Relaxed crystal structures

LiTiCoGe (F-43m), relaxed in PBEsol:
{"group": "F-43m", "cell": {"a": 5.758}, "sites": [["Li", "4a", 0, 0, 0], ["Ti", "4c", 0.25, 0.25, 0.25], ["Co", "4b", 0.5, 0.5, 0.5], ["Ge", "4d", 0.75, 0.75, 0.75]]}

Sm2RhGe3 (Fmmm), relaxed in r2SCAN:
{"group": "Fmmm", "cell": {"a": 8.28, "b": 8.443, "c": 14.568}, "sites": [["Sm", "8f", 0.25, 0.25, 0.25], ["Sm", "8g", 0.248, 0, 0], ["Rh", "8i", 0, 0, 0.1659], ["Ge", "8i", 0, 0, 0.331], ["Ge", "16m", 0, 0.2473, 0.0846]]}

Sm2RhGe3 (P63/mmc), relaxed in r2SCAN:
{"group": "P6_3/mmc", "cell": {"a": 8.444, "c": 8.149}, "sites": [["Sm", "2b", 0, 0, 0.25], ["Sm", "6h", 0.5059, 1.0118, 0.25], ["Rh", "4f", "1/3", "2/3", 0.0367], ["Ge", "12k", 0.1691, 0.3382, -0.0061]]}

Sm2RhGe3 (P6/mmm), relaxed in r2SCAN:
{"group": "P6/mmm", "cell": {"a": 8.434, "c": 4.112}, "sites": [["Sm", "1a", 0, 0, 0], ["Sm", "3f", 0.5, 0, 0], ["Rh", "2d", "1/3", "2/3", 0.5], ["Ge", "6m", 0.1685, 0.337, 0.5]]}

Mo2AlGe3 (P3212), relaxed in r2SCAN:
{"group": "P3_212", "cell": {"a": 9.636, "c": 6.69}, "sites": [["Mo", "3a", 0.2513, 0.5026, "1/3"], ["Mo", "3a", 0.7508, 0.5016, "1/3"], ["Mo", "6c", 0.2504, -0.0026, 0.3279], ["Al", "3a", 0.0822, 0.1644, "1/3"], ["Al", "3a", 0.5844, 0.1688, "1/3"], ["Ge", "6c", 0.0795, 0.6636, 0.3378], ["Ge", "3a", 0.9216, 0.8432, "1/3"], ["Ge", "3a", 0.4202, 0.8404, "1/3"], ["Ge", "6c", 0.9121, 0.3292, 0.3272]]}

Sr2AgGe3 (Fmmm), relaxed in r2SCAN:
{"group": "Fmmm", "cell": {"a": 8.702, "b": 9.263, "c": 15.034}, "sites": [["Sr", "8f", 0.25, 0.25, 0.25], ["Sr", "8h", 0, 0.246, 0], ["Ag", "8i", 0, 0, 0.3337], ["Ge", "8i", 0, 0, 0.164], ["Ge", "16n", 0.2471, 0, 0.0819]]}
